Relaxed structures: amorphous Si93Al7 oxynitride with 35% N

A learned potential made each cell by melting and quenching, and DFT then relaxed it at 0 K.

A cell of the glass, with its volume free (Al3N23O42Si36), relaxed in r2SCAN+rVV10:
104
Lattice="11.1227 0 0 0 11.1227 0 0 0 11.1227" pbc="T T T"
N 9.688 4.223 0.036
Si 10.979 7.822 0.055
N 5.391 10.43 0.23
N 9.978 0.268 0.258
Si 4.022 9.464 0.4
O 3.815 1.777 0.633
Si 6.424 9.177 0.721
Si 11.074 1.473 0.843
O 5.221 3.922 0.781
Al 3.447 4.813 0.784
Si 9.19 9.976 0.875
O 5.088 8.256 1.321
N 1.407 0.937 1.441
O 2.985 9.817 1.561
N 7.66 9.801 1.6
Si 9.381 3.831 1.686
N 0.213 7.509 1.741
Si 2.747 2.058 1.846
O 10.415 2.538 1.877
N 7.839 3.421 1.936
N 2.633 3.699 2.091
Si 6.403 4.107 2.124
N 3.526 6.102 2.129
N 6.376 5.853 2.301
Si 4.972 6.867 2.391
Si 2.127 10.89 2.413
O 9.955 9.736 2.455
O 9.953 5.16 2.561
Si 0.061 8.721 2.945
Si 11.054 6.256 2.953
N 3.07 0.967 3.208
Si 2.721 4.99 3.219
Al 8.215 9.497 3.266
O 5.623 3.319 3.374
N 1.289 9.815 3.512
O 1.233 5.539 3.557
Si 6.981 6.683 3.715
O 8.077 7.849 3.669
O 5.486 7.483 3.842
N 10.77 7.59 4.155
O 7.913 10.692 4.383
O 3.483 4.823 4.638
Si 3.004 1.448 4.818
O 7.592 5.659 4.792
Si 5.748 2.807 4.918
Si 2.005 9.775 5.032
O 4.469 1.89 5.282
O 7.021 1.85 5.322
O 2.057 2.682 5.273
Si 7.255 0.269 5.637
O 2.413 8.38 5.619
N 2.359 0.089 5.742
Si 10.275 7.604 5.756
N 5.723 4.175 5.977
Si 4.157 4.97 6.129
O 5.827 10.739 6.056
Si 7.26 4.936 6.201
O 10.036 9.111 6.335
O 4.209 6.58 6.371
N 8.635 3.92 6.667
O 0.414 3.964 6.666
N 10.155 6.344 6.682
Si 1.86 3.26 6.807
Si 3.359 7.813 6.935
O 8.261 11.036 6.887
Si 10.18 4.751 7.009
O 7.084 6.054 7.348
O 4.352 9.043 7.271
N 3.139 4.29 7.376
Si 5.009 10.501 7.425
Si 2.326 0.412 7.506
Si 9.156 9.854 7.548
O 1.679 1.887 7.709
O 3.914 0.519 7.779
O 2.29 7.581 8.086
Si 8.5 3.352 8.289
O 1.68 10.311 8.266
O 8.39 8.683 8.367
O 5.985 10.673 8.677
O 10.029 10.653 8.66
N 9.998 4.391 8.75
Si 6.694 5.572 8.885
O 7.189 3.954 8.978
Si 3.835 4.613 9.055
N 5.092 5.689 9.149
N 9.191 2.059 9.19
Al 2.035 8.882 9.231
O 4.298 3.072 9.488
Si 9.303 0.467 9.782
N 8.096 6.32 9.76
Si 8.247 8.021 9.864
Si 10.288 3.163 9.982
Si 6.263 0.127 10.141
Si 9.54 5.499 10.064
O 3.511 8.96 10.148
O 7.866 10.92 10.186
O 2.798 4.921 10.311
O 10.796 6.485 10.294
O 6.174 1.691 10.495
O 6.813 8.394 10.504
O 0.941 8.771 10.548
O 0.371 2.281 10.565
Si 4.912 2.602 10.881
N 9.437 8.593 11.009

A cell of the glass, with its volume free (Al3N23O42Si36), relaxed in r2SCAN+rVV10:
104
Lattice="11.0005 0 0 0 11.0005 0 0 0 11.0005" pbc="T T T"
N 5.591 1.302 0.166
Si 7.253 1.839 0.166
N 4.951 3.968 0.211
N 8.174 8.375 0.194
O 0.309 4.664 0.324
N 0.729 7.444 0.297
O 6.611 6.019 0.358
O 10.046 2.166 0.512
Si 4.291 2.351 0.486
O 9.291 6.037 0.695
O 3.144 8.429 0.702
N 10.432 10.459 0.662
O 7.335 3.339 0.85
Si 7.894 6.897 0.802
Si 0.632 9.177 0.864
O 7.979 0.701 1.062
Si 10.618 3.527 1.21
Si 9.564 0.759 1.303
N 3.367 1.671 1.881
O 2.88 4.268 2.302
N 0.609 2.739 2.443
Si 2.221 2.789 2.507
N 9.585 4.035 2.534
O 7.775 6.251 2.539
N 0.94 9.022 2.628
O 9.685 1.082 2.902
O 10.474 6.663 3.117
Si 9.246 5.578 3.195
Si 10.148 2.585 3.355
Si 3.724 1.105 3.48
Si 10.837 8.133 3.661
N 5.368 1.344 3.812
Si 3.444 4.403 3.83
Al 6.901 5.1 3.813
Si 2.215 9.177 3.774
N 5.124 4.456 3.957
O 7.13 10.041 4.031
O 3.279 7.958 4.098
O 9.505 8.91 4.132
N 2.797 2.606 4.249
O 7.267 3.261 4.204
N 3.022 10.625 4.193
O 2.421 5.513 4.419
Si 5.673 2.906 4.54
N 8.503 5.435 4.71
Si 6.31 0.224 4.793
O 9.794 2.61 4.909
N 0.999 8.078 5.037
Si 8.152 9.248 5.005
Si 2.487 6.947 5.137
O 7.51 1.149 5.412
Si 8.255 2.557 5.479
O 7.388 7.986 5.678
Si 3.63 10.572 5.941
N 5.31 10.715 6.03
Si 2.36 2.413 6.086
O 5.418 2.778 6.101
Si 8.748 5.024 6.336
O 2.996 3.876 6.448
O 8.489 10.094 6.362
N 3.181 1.066 6.59
Si 0.139 8.49 6.58
O 10.34 5.238 6.728
N 3.033 6.622 6.731
O 9.709 7.807 6.715
O 0.006 10.096 6.674
O 0.891 2.404 6.777
N 8.131 3.512 6.81
O 3.074 9.274 6.776
Al 4.987 1.353 6.979
Si 8.116 7.589 7.108
O 9.629 1.211 7.329
O 7.892 6.026 7.287
Si 9.603 10.599 7.417
Si 2.872 5.064 7.529
Si 2.669 7.997 7.734
O 1.044 7.973 7.779
Si 10.856 2.07 8.023
Si 10.824 4.909 8.256
O 1.448 4.971 8.268
O 7.671 8.324 8.436
O 5.452 1.239 8.569
Al 8.258 3.23 8.674
N 10.182 3.433 8.728
O 3.92 4.806 8.738
O 0.456 1.002 9.124
N 9.574 10.049 9.076
O 10.387 6.091 9.299
O 7.202 4.39 9.444
N 3.079 7.952 9.354
O 7.906 1.846 9.694
Si 5.561 0.255 9.81
Si 8.073 9.216 9.768
O 6.816 10.27 9.777
O 4.149 10.448 9.938
Si 10.959 10.697 9.972
Si 3.603 4.396 10.29
Si 3.049 9.4 10.313
N 1.455 9.952 10.517
O 2.954 2.871 10.553
Si 2.408 7.199 10.819
Si 6.557 4.461 10.9
O 2.79 5.661 10.917
Si 10.678 6.144 10.888
